Relaxed structures: AlAs/Al0.6875Ga0.3125As on Al0.6875Ga0.3125As(110)

Each layer is strained to the substrate's lattice, and an alloy is one quasirandom cell.

Bulk AlAs, strained in its (110) plane (AlAs), relaxed in r2SCAN+rVV10:
{"group": "Imm2", "cell": {"a": 4.003, "b": 4.007, "c": 5.661}, "sites": [["Al", "2b", 0, 0.5, 0], ["As", "2a", 0, 0, 0.25]]}

Bulk Al0.6875Ga0.3125As, strained in its (110) plane (11 Al, 16 As and 5 Ga atoms), relaxed in r2SCAN+rVV10:
32
Lattice="8.0059 0 0 0 11.322 0 0 0 8.0062" pbc="T T T"
As 2 4.247 1.001
As 6.006 4.245 1
Al 4.005 5.66 1.002
Al 8.005 5.664 1.002
As 2.003 9.906 1.002
As 6.003 9.907 1
Al 0.001 11.317 0.999
Al 4.002 11.32 0.999
As 0 1.415 3.001
As 4.003 1.413 3.002
Al 2.003 2.831 3.003
Al 6.003 2.831 3.003
As 0.002 7.075 3.002
As 4.001 7.078 3.002
Al 1.999 8.492 3.003
Ga 6.006 8.49 3.003
Al 4.002 0.002 5.006
As 1.999 4.247 5.004
As 6.007 4.246 5.005
Ga 4.004 5.664 5.004
Al 8.004 5.666 5.003
As 2.004 9.907 5.002
As 6.002 9.908 5.004
Ga 0 11.318 5.005
As -0.001 1.417 7.007
As 4.004 1.415 7.006
Al 2.003 2.831 7.005
Al 6.003 2.831 7.005
As 0 7.074 7.006
As 4.003 7.076 7.007
Ga 2 8.493 7.004
Ga 6.007 8.491 7.004

A superlattice of the two layers (54 Al, 64 As and 10 Ga atoms), relaxed in r2SCAN:
128
Lattice="8.0059 0 0 0 11.322 0 0 0 32.0423" pbc="T T T"
As 2.001 4.246 1.002
As 6.005 4.246 1.003
Al 0 5.662 1.006
Al 4.003 5.66 1.005
As 2.002 9.908 1.005
As 6.004 9.908 1.004
Al 0 11.32 0.999
Al 4.003 11.321 1
As 0 1.414 3.004
As 4.003 1.414 3.005
Al 2.002 2.83 3.006
Al 6.004 2.83 3.006
As 0 7.076 3.008
As 4.003 7.076 3.006
Al 2.001 8.49 3.005
Al 6.005 8.49 3.005
Al 0 0 5.009
Al 4.003 0 5.009
As 2.002 4.245 5.009
As 6.004 4.245 5.009
Al 0 5.661 5.01
Al 4.003 5.661 5.009
As 2.002 9.907 5.008
As 6.004 9.907 5.008
As 0 1.415 7.012
As 4.003 1.415 7.013
Al 2.002 2.831 7.013
Al 6.004 2.831 7.013
As 0 7.076 7.013
As 4.003 7.076 7.012
Al 2.002 8.492 7.012
Al 6.005 8.492 7.012
Al 0 0 9.016
Al 4.003 0 9.016
As 2.002 4.246 9.016
As 6.004 4.246 9.016
Al 0 5.662 9.016
Al 4.003 5.662 9.016
As 2.002 9.907 9.016
As 6.004 9.907 9.016
As 0 1.415 11.019
As 4.003 1.415 11.019
Al 2.002 2.831 11.019
Al 6.005 2.831 11.019
As 0 7.076 11.019
As 4.003 7.076 11.02
Al 2.002 8.492 11.019
Al 6.004 8.492 11.02
Al 0 0 13.023
Al 4.003 0 13.022
As 2.002 4.245 13.023
As 6.004 4.245 13.022
Al 0 5.661 13.022
Al 4.003 5.661 13.023
As 2.002 9.906 13.023
As 6.005 9.907 13.024
As 0 1.414 15.028
As 4.003 1.414 15.026
Al 2.002 2.83 15.027
Al 6.005 2.83 15.026
As 0 7.076 15.025
As 4.003 7.075 15.027
Al 2.002 8.491 15.026
Al 6.004 8.49 15.027
Al 4.003 0 17.03
As 2.001 4.246 17.03
As 6.006 4.244 17.028
Al 4.005 5.659 17.029
Al 8.005 5.662 17.027
As 2.002 9.906 17.029
As 6.004 9.907 17.029
Al 0.001 11.32 17.032
As 0 1.417 19.032
As 4.003 1.415 19.031
Al 2.003 2.831 19.033
Al 6.003 2.831 19.033
As 0.003 7.074 19.029
As 3.999 7.076 19.03
Al 1.999 8.494 19.033
Ga 6.005 8.49 19.036
Al 4.001 0.004 21.036
As 1.998 4.247 21.034
As 6.007 4.245 21.034
Ga 4.004 5.664 21.035
Al 8.004 5.666 21.032
As 2.005 9.907 21.033
As 6 9.908 21.036
Ga 0 11.318 21.037
As -0.001 1.418 23.038
As 4.004 1.416 23.037
Al 2.003 2.831 23.034
Al 6.003 2.831 23.034
As 0 7.073 23.036
As 4.003 7.075 23.04
Ga 2 8.493 23.035
Ga 6.006 8.491 23.036
As 2 4.246 25.038
As 6.006 4.244 25.037
Al 4.005 5.657 25.04
Al 8.005 5.663 25.038
As 2.003 9.907 25.04
As 6.004 9.909 25.038
Al 0.001 11.318 25.036
Al 4.002 11.32 25.036
As 0 1.416 27.038
As 4.003 1.414 27.039
Al 2.003 2.831 27.04
Al 6.003 2.83 27.04
As 0.003 7.074 27.039
As 3.999 7.077 27.038
Al 1.998 8.492 27.04
Ga 6.005 8.489 27.041
Al 4.001 0.005 29.043
As 1.998 4.247 29.041
As 6.008 4.245 29.042
Ga 4.004 5.664 29.041
Al 8.004 5.666 29.04
As 2.005 9.908 29.038
As 6 9.909 29.041
Ga 0 11.318 29.043
As 0 1.419 31.044
As 4.004 1.417 31.044
Al 2.003 2.832 31.041
Al 6.003 2.832 31.042
As 0 7.073 31.044
As 4.003 7.075 31.045
Ga 2 8.494 31.041
Ga 6.006 8.492 31.04
